Relaxed structures: amorphous Ta32Hf28Lu28Y12 oxide

A learned potential made each cell by melting and quenching, and DFT then relaxed it at 0 K.

A cell of the glass, with its volume free (Hf9Lu9O65Ta11Y4), relaxed in r2SCAN+rVV10:
98
Lattice="10.8465 0 0 0 10.8465 0 0 0 10.8465" pbc="T T T"
O 0.355 4.411 0.101
O 4.613 6.932 0.107
O 7.545 6.854 0.106
Ta 8.812 0.695 0.302
O 2.105 10.249 0.363
Y 9.351 5.507 0.512
O 2.864 4.643 0.552
O 6.899 1.165 0.744
Lu 3.688 8.731 0.795
Ta 4.606 5.282 0.89
O 8.12 9.661 0.887
O 1.376 2.116 1.007
O 7.629 4.14 0.985
O 5.228 3.329 1.303
O 0.078 9.049 1.453
Y 3.636 1.832 1.579
Hf 0.751 0.165 1.721
Ta 6.351 10.301 1.699
Ta 1.274 4.129 1.828
O 4.505 10.67 1.833
O 9.594 0.859 2.033
O 5.845 8.513 2.157
O 1.205 5.905 2.341
O 9.344 6.865 2.265
O 5.501 5.628 2.567
O 10.461 3.808 2.774
O 3.133 8.135 2.798
Lu 7.218 7.048 2.913
O 2.281 0.597 3.011
O 2.691 3.475 3.045
Lu 6.488 3.639 3.052
Ta 10.245 8.292 3.102
O 6.872 10.822 3.372
O 4.829 2.181 3.615
O 0.238 10.156 3.644
O 8.053 5.175 3.781
O 8.62 8.888 3.751
O 8.233 2.491 3.946
Lu 4.607 9.044 4.039
Lu 2.148 6.662 4.054
Lu 8.951 0.356 4.295
Ta 9.324 3.966 4.364
O 0.295 7.58 4.633
Ta 1.695 0.211 4.779
Ta 3.818 3.187 4.833
O 6.182 7.56 4.843
O 0.086 1.359 5.082
O 5.588 4.106 5.129
O 3.067 4.947 5.154
O 3.529 10.395 5.31
O 3.49 7.724 5.382
O 2.481 1.941 5.506
O 0.018 4.406 5.514
O 1.395 9.582 6.031
O 9.657 9.972 6.069
O 8.541 4.069 6.241
Lu 4.635 6.067 6.154
O 8.15 1.28 6.316
O 9.072 7.142 6.532
Hf 7.218 7.882 6.548
Lu 0.772 2.666 6.659
Lu 6.763 2.904 6.754
O 4.419 2.818 6.909
Hf 10.797 8.385 6.851
O 7.32 9.835 7.04
Hf 3.159 8.858 7.064
O 6.482 6.066 7.22
O 5.204 8.688 7.232
Hf 9.842 5.28 7.3
O 0.565 6.559 7.449
Ta 8.986 0.11 7.545
O 3.418 6.765 7.816
O 10.353 1.359 7.958
O 5.964 1.035 8.097
O 0.364 4.1 8.265
O 1.54 8.767 8.317
O 3.875 10.499 8.295
Ta 3.969 1.605 8.364
O 2.133 2.017 8.422
O 9.847 9.201 8.515
Ta 5.937 9.987 8.527
O 7.006 3.674 8.692
O 7.103 7.997 8.71
O 8.837 5.516 9.04
Hf 6.88 5.861 9.174
Y 1.907 6.046 9.157
O 7.996 10.64 9.349
Y 0.343 2.461 9.813
O 4.483 2.081 10.071
O 5.478 4.743 10.122
Hf 8.46 8.469 10.108
Hf 0.751 8.996 10.184
O 8.898 2.36 10.324
O 10.172 7.492 10.372
O 5.606 9.708 10.368
O 10.57 0.154 10.54
Hf 6.621 2.988 10.554
O 2.064 7.606 10.631

A cell of the glass, with its volume free (Hf10Lu10O66Ta10Y4), relaxed in r2SCAN+rVV10:
100
Lattice="10.9388 0 0 0 10.9388 0 0 0 10.9388" pbc="T T T"
Y 3.118 8.277 0.156
Lu 1.167 4.684 0.621
O 4.199 0.257 0.73
Ta 0.032 1.563 0.742
O 5.378 5.858 0.831
O 7.631 10.81 0.861
O 9.947 5.299 1.134
O 2.061 6.574 1.073
O 1.685 2.302 1.2
O 10.04 8.655 1.239
O 1.834 9.732 1.302
Hf 6.149 3.895 1.373
O 7.379 7.518 1.355
O 4.202 3.434 1.59
O 9.709 2.551 1.673
O 4.497 8.448 1.812
O 10.577 0.134 1.973
Hf 9.239 6.983 1.99
Hf 5.712 7.033 2.458
Ta 0.488 9.375 2.552
Lu 3.594 10.401 2.637
O 1.418 4.517 2.824
Lu 7.594 0.514 2.853
O 6.766 2.59 2.864
O 6.746 5.139 2.917
Hf 2.006 6.516 3.059
O 0.108 7.436 3.077
Lu 3.234 3.373 3.391
O 4.024 5.944 3.38
O 5.685 10.559 3.402
O 2.297 8.481 3.455
Y 10.309 3.595 3.584
O 2.74 1.363 3.681
O 8.518 9.788 3.845
O 8.505 6.997 3.85
O 0.755 10.293 4.209
O 5.402 8.028 4.42
Hf 6.778 3.92 4.514
O 8.589 3.221 4.908
O 4.823 3.511 4.859
O 0.197 2.243 5.039
O 10.674 5.247 4.957
O 3.513 10.267 5.019
Ta 8.604 8.398 5.115
O 2.247 6.119 5.186
Ta 5.32 9.903 5.165
Hf 1.64 0.901 5.317
O 6.511 5.855 5.418
Hf 4.381 6.451 5.35
Y 1.529 8.584 5.622
O 6.157 0.739 5.682
O 10.268 8.693 5.696
O 7.09 9.242 6.112
Ta 0.823 5.373 6.424
O 3.587 7.916 6.465
O 2.665 2.069 6.592
O 8.701 0.495 6.742
Y 4.799 2.223 6.684
Lu 9.517 2.438 6.77
O 8.506 7.11 6.892
O 1.588 10.325 6.868
O 6.761 3.757 7.022
O 4.711 5.39 7.024
O 0.466 7.002 7.209
Ta 6.836 5.811 7.328
O 5.065 10.127 7.282
Ta 7.14 10.796 7.387
O 10.833 4.048 7.464
O 2.385 4.713 7.496
O 0.204 1.23 7.754
O 6.033 7.409 7.999
Hf 4.246 8.594 8.243
O 6.234 1.287 8.388
Lu 1.515 2.836 8.388
Ta 9.752 7.257 8.49
O 8.333 5.484 8.602
O 4.423 3.08 8.736
Ta 1.016 10.645 8.691
Ta 3.834 5.01 8.759
O 10.564 9.033 8.804
O 8.64 2.828 8.878
O 2.507 9.324 9.125
O 7.555 10.082 9.075
Hf 6.679 3.18 9.159
O 5.849 5.138 9.159
O 3.633 6.797 9.364
O 2.182 1.042 9.483
O 10.665 5.98 9.567
O 8.543 7.737 9.878
Hf 9.38 4.382 10.024
O 2.611 4.145 10.058
O 5.186 8.873 10.081
O 10.664 0.283 10.223
O 0.049 3.146 10.279
Lu 6.468 7.055 10.265
Lu 5.991 0.011 10.508
Lu 9.109 9.749 10.582
O 5.888 2.292 10.841
Lu 3.599 2.144 10.878
O 7.576 4.23 10.883

A cell of the glass, with its volume free (Hf9Lu9O65Ta11Y4), relaxed in r2SCAN+rVV10:
98
Lattice="10.9268 0 0 0 10.9268 0 0 0 10.9268" pbc="T T T"
Ta 7.226 6.188 0.215
O 6.904 2.116 0.336
O 10.374 0.696 0.365
O 3.704 5.73 0.354
O 1.012 6.54 0.52
O 8.517 4.496 0.752
O 1 3.864 0.929
Y 0.315 8.548 1.218
Y 5.65 0.299 1.302
Ta 2.552 4.717 1.514
O 6.242 4.879 1.588
O 9.05 9.799 1.62
O 1.365 1.466 1.837
Ta 7.439 3.312 1.835
O 7.289 7.186 2.004
O 3.598 3.34 2.078
O 6.423 9.589 2.544
Lu 10.476 0.698 2.634
O 9.047 2.496 2.568
O 6.484 1.716 2.849
O 9.811 7.692 2.828
O 1.03 9.834 2.757
O 4.055 10.843 2.756
Ta 8.138 8.681 2.929
O 2.031 5.637 3.012
O 4.424 7.504 3.038
Lu 2.87 1.65 3.259
Lu 6.164 5.995 3.526
O 7.417 4.018 3.747
Hf 4.793 9.363 3.863
O 10.169 4.837 3.993
Hf 2.95 6.808 4.29
O 4.524 2.29 4.496
O 10.801 2.261 4.484
Ta 9.19 3.313 4.524
O 4.467 5.139 4.548
O 0.985 7.582 4.467
O 10.187 10.452 4.473
Hf 10.075 6.671 4.581
O 7.96 6.891 4.598
Ta 6.295 1.551 4.766
O 2.34 3.404 4.817
O 7.916 9.304 4.753
Hf 1.086 9.653 4.787
O 1.92 0.64 5.018
O 3.115 8.898 4.98
O 8.179 1.538 5.195
O 5.694 10.781 5.157
O 5.505 7.816 5.301
Ta 4.109 3.719 5.789
Ta 1.307 2.229 5.993
O 6.003 2.983 6.15
O 2.844 6.314 6.191
Ta 7.195 8.066 6.209
O 8.777 3.929 6.286
Lu 9.364 10.81 6.404
O 10.313 6.892 6.523
O 0.621 3.89 6.775
O 0.361 9.776 6.806
O 3.007 2.404 7.025
O 10.699 1.572 7.066
Y 3.81 8.137 7.114
O 7.542 6.51 7.261
O 8.444 9.045 7.308
O 4.642 4.709 7.391
Lu 1.154 5.854 7.383
Lu 6.816 4.459 7.602
O 5.906 8.719 7.618
O 3.096 10.052 7.831
Hf 9.967 3.288 7.985
O 1.755 7.739 8.312
O 5.94 0.201 8.404
Lu 9.309 7.327 8.391
O 10.186 5.291 8.629
O 8.014 3.038 8.661
Hf 1.272 9.717 8.661
O 8.703 0.615 8.788
Y 3.71 1.049 8.763
O 5.469 2.627 8.985
O 2.3 5.356 9.122
O 1.539 0.646 9.351
Ta 6.988 1.519 9.352
O 4.273 7.955 9.409
Lu 4.173 4.349 9.541
Ta 5.68 9.3 9.48
O 10.245 9.041 9.628
O 6.343 5.287 9.739
O 10.685 3.011 9.804
Hf 2.533 7.129 10.155
O 3.016 2.655 10.254
O 6.727 7.983 10.397
Hf 9.123 10.446 10.429
O 8.946 6.68 10.529
O 4.515 10.483 10.465
O 1.819 8.977 10.602
O 7.082 10.592 10.56
Hf 1.153 1.974 10.833
Lu 10.452 5.015 10.77

A cell of the glass, with its volume free (Hf9Lu9O65Ta11Y4), relaxed in r2SCAN+rVV10:
98
Lattice="10.9897 0 0 0 10.9897 0 0 0 10.9897" pbc="T T T"
O 3.438 0.861 0.047
O 10.852 0.414 0.544
O 5.224 3.005 0.524
O 0.545 3.429 0.539
O 4.425 5.425 0.716
O 5.51 9.866 0.684
O 7.448 1.411 0.896
Hf 5.561 0.964 1.053
Lu 1.708 1.595 1.202
Ta 9.974 4.896 1.202
O 8.659 9.894 1.21
O 2.037 6.591 1.457
O 9.085 3.346 1.592
Ta 4.178 7.089 1.669
O 6.06 7.37 1.912
Hf 6.991 9.264 2.003
Y 9.346 1.077 2.122
O 2.819 3.331 2.217
Ta 4.579 3.891 2.183
O 9.04 6.158 2.246
O 2.365 0.234 2.759
O 5.106 2.069 2.756
O 0.294 4.959 2.781
O 6.352 4.623 2.862
O 3.385 8.274 2.934
O 0.341 2.055 3.008
O 6.027 10.707 3.004
O 3.88 5.715 3.209
Hf 7.41 6.276 3.403
Lu 1.74 6.646 3.633
O 7.656 8.384 3.648
Lu 3.966 10.189 3.641
O 10.357 10.744 3.821
O 8.392 1.429 4.04
Ta 0.514 3.634 4.175
Hf 1.094 0.494 4.303
O 0.218 7.898 4.341
Y 6.391 1.869 4.554
O 4.628 3.655 4.872
O 6.018 6.73 4.885
O 1.921 2.451 5.034
O 8.747 6.294 5.005
O 10.098 3.3 5.247
O 1.114 5.182 5.175
Hf 4.454 5.693 5.344
O 4.462 0.954 5.435
O 2.41 10.278 5.353
Hf 9.169 0.288 5.506
O 4.704 9.243 5.471
Ta 9.925 7.593 5.589
Y 6.8 8.787 5.639
O 2.899 6.88 5.69
O 9.131 9.257 5.83
O 7.116 0.047 5.924
O 7.212 3.286 6.123
O 0.23 0.581 6.197
Ta 3.53 2.694 6.17
Ta 3.867 10.461 6.674
O 2.976 4.388 6.803
Hf 1.637 5.953 7.056
O 10.822 7.04 7.179
O 9.044 1.194 7.305
Lu 9.324 3.254 7.297
O 5.229 5.653 7.29
O 2.946 1.268 7.418
O 7.68 7.87 7.436
O 5.015 2.723 7.519
Ta 6.498 4.193 7.645
O 8.143 5.151 7.784
O 0.378 4.594 7.928
O 5.359 10.101 7.899
Hf 1.067 0.239 7.96
Lu 7.024 0.766 8.078
O 2.69 9.915 8.19
O 7.473 2.771 8.696
O 10.742 10.127 8.796
O 2.309 6.731 8.9
Lu 9.636 5.932 9.032
Ta 7.433 8.493 9.118
O 1.1 1.799 9.234
O 7.994 10.273 9.383
O 9.831 3.575 9.465
O 5.746 4.384 9.495
Lu 4.445 6.047 9.468
Lu 4.202 2.552 9.605
O 5.761 7.81 9.637
Ta 0.797 3.594 9.676
O 2.682 4.13 9.661
O 5.611 0.886 9.827
Lu 4.32 10.013 9.896
O 8.959 7.855 9.974
O 0.256 5.764 10.578
Hf 9.979 9.896 10.599
Ta 1.612 7.165 10.723
Y 7.501 3.398 10.804
O 8.613 5.304 10.852
O 3.523 7.901 10.937
O 0.539 8.604 10.965

A cell of the glass, with its volume free (Hf10Lu10O66Ta10Y4), relaxed in r2SCAN+rVV10:
100
Lattice="10.8714 0 0 0 10.8714 0 0 0 10.8714" pbc="T T T"
O 1.879 7.094 0.1
O 8.766 0.401 0.185
O 7.852 2.888 0.206
Lu 4.004 0.855 0.691
O 9.779 8.77 0.733
Ta 7.166 1.214 0.789
O 7.233 7.473 0.841
Lu 7.352 4.984 0.992
Hf 5.463 8.661 0.977
Lu 0.231 10.466 1.021
O 1.087 5.06 1.099
Hf 3.217 5.597 1.126
O 5.254 5.226 1.351
O 6.041 10.55 1.442
O 5.38 2.244 1.584
O 9.222 5.766 1.644
O 3.691 9.646 1.606
O 2.123 0.811 1.863
Hf 8.832 7.837 2.111
O 10.253 3.062 2.204
O 3.306 3.961 2.344
Ta 10.713 4.851 2.512
O 7.523 1.057 2.732
O 3.251 6.898 2.682
Ta 5.113 3.686 2.833
O 7.099 3.854 2.767
O 1.075 9.429 2.8
O 5.734 8.497 3.014
O 8.156 9.36 3.148
Ta 2.724 10.406 3.17
O 10.256 7.142 3.403
Lu 8.679 2.655 3.532
Ta 6.548 10.355 3.544
O 4.599 0.114 3.785
O 1.122 5.275 3.871
Lu 1.494 7.508 3.874
Hf 4.641 7.155 4.133
O 5.306 5.282 4.189
O 9.423 4.574 4.341
O 5.061 2.781 4.518
O 3.064 8.888 4.465
O 2.063 0.694 4.775
O 7.607 6.953 4.865
O 9.56 1.4 5.113
Hf 9.517 6.498 5.202
O 7.032 10.83 5.233
O 3.247 6.513 5.551
O 0.573 3.078 5.747
O 5.425 8.296 5.676
Y 4.043 1.26 5.794
O 0.557 7.167 5.92
Ta 0.52 1.166 5.988
Hf 5.336 4.332 6.029
Lu 1.715 4.919 5.966
O 0.036 10.159 6.209
Lu 9.251 3.296 6.431
O 6.995 3.358 6.375
O 3.401 3.555 6.365
O 9.032 8.179 6.483
Ta 7.015 7.71 6.584
Lu 3.377 8.515 6.613
Lu 8.693 10.697 6.762
O 9.481 5.392 6.906
O 5.997 6.092 6.879
O 4.492 10.334 7.025
O 1.998 1.353 7.466
O 10.157 1.533 7.574
Hf 0.057 8.426 7.582
O 6.94 9.427 7.562
O 4.816 1.735 7.906
O 1.898 9.54 7.987
O 1.462 4.421 8.124
O 7.332 0.873 8.185
O 4.934 4.284 8.231
O 8.593 3.463 8.41
O 4.227 7.941 8.446
Hf 3.172 3.338 8.481
O 7.52 7.145 8.52
O 1.742 7.196 8.466
O 9.758 9.727 8.543
Ta 5.671 10.709 8.498
Lu 6.558 2.878 8.72
Hf 8.829 5.479 8.802
Ta 2.003 0.345 9.145
Y 5.402 6.224 9.128
O 10.202 7.001 9.103
Ta 2.765 8.28 9.741
O 3.762 10.346 9.682
Y 9.726 2.269 9.785
O 7.062 4.968 9.764
Hf 1.002 5.63 9.763
Y 8.346 8.825 9.816
O 2.957 1.894 9.913
O 10.203 4.515 10.008
O 3.075 4.844 10.035
O 6.178 9.419 10.002
O 0.552 1.001 10.167
O 5.86 1.182 10.186
O 1.542 9.649 10.446
O 4.274 7.363 10.846

A cell of the glass, with its volume free (Hf9Lu9O65Ta11Y4), relaxed in r2SCAN+rVV10:
98
Lattice="10.8786 0 0 0 10.8786 0 0 0 10.8786" pbc="T T T"
O 5.707 0.463 0.023
O 9.952 3.993 0.097
O 4.919 8.898 0.216
O 3.297 3.15 0.31
Y 6.877 6.798 0.267
O 10.364 8.063 0.253
O 3.012 0.032 0.389
Ta 1.164 0.273 0.389
O 8.676 0.765 0.472
Hf 9.216 9.718 0.771
Ta 3.458 4.879 0.972
O 7.279 2.814 1.12
Hf 1.072 6.995 1.121
O 3.248 6.987 1.072
O 0.608 1.854 1.225
Ta 4.722 10.546 1.631
Lu 9.483 2.629 1.68
O 0.611 10.111 1.941
O 7.896 5.577 1.972
O 1.951 4.985 2.115
O 10.466 6.214 2.146
O 4.724 5.135 2.335
O 4.295 1.253 2.429
O 6.13 7.528 2.366
Lu 6.508 4.041 2.658
O 3.579 9.405 2.743
O 8.724 9.606 2.746
O 6.198 10.137 2.72
O 1.685 7.63 2.97
Lu 4.008 7.255 3.084
Ta 9.235 5.663 3.424
O 10.272 3.905 3.464
O 9.387 1.45 3.592
Ta 7.052 8.583 3.598
Hf 1.707 9.523 3.702
O 8.54 7.418 4.091
O 5.57 3.16 4.244
Lu 1.384 4.873 4.162
O 7.905 4.46 4.388
Ta 9.303 10.687 4.412
Y 4.149 1.642 4.563
O 10.721 9.473 4.7
O 2.432 3.083 4.839
O 3.274 6.131 4.787
O 2.562 0.04 4.906
O 10.54 5.973 4.964
O 5.931 7.918 5.006
O 7.603 10.038 5.028
O 2.263 8.526 5.438
Y 9.462 2.952 5.617
Lu 6.408 3.998 5.949
O 5.139 0.263 6.079
Lu 9.945 7.726 6.064
O 9.387 0.591 6.181
O 7.417 2.198 6.231
Ta 2.796 6.986 6.404
O 1.834 5.021 6.547
O 0.526 2.317 6.631
Hf 7.026 0.327 6.708
O 4.368 3.345 6.739
Ta 2.355 3.029 6.774
O 8.024 7.119 6.754
Hf 3.273 10.154 6.774
O 4.207 8.218 6.895
Ta 6.269 7.541 6.981
O 5.65 5.721 7.073
O 8.74 4.358 7.238
O 2.879 1.256 7.347
O 1.001 7.268 7.321
O 6.757 9.329 7.545
O 9.909 9.255 7.698
Lu 0.133 0.434 7.855
O 1.61 9.822 7.888
O 3.236 6.364 8.335
Hf 1.258 5.536 8.505
Lu 4.691 4.562 8.608
O 2.664 3.697 8.677
O 0.142 3.916 8.652
O 4.33 10.272 8.68
O 7.162 0.509 8.789
O 10.3 6.376 9.017
O 5.746 7.645 9.041
Ta 9.143 4.563 9.08
Hf 0.138 8.406 9.085
O 8.462 2.719 9.301
Y 3.75 1.397 9.513
O 5.619 2.774 9.518
Hf 6.115 9.701 9.49
O 1.395 1.364 9.617
O 7.61 5.431 9.714
Hf 3.811 7.57 10.047
O 1.88 8.134 10.139
O 10.69 10.315 10.105
Ta 7.151 1.869 10.301
Lu 1.071 3.331 10.524
O 1.769 5.464 10.546
O 4.748 5.694 10.507
O 7.676 8.889 10.754
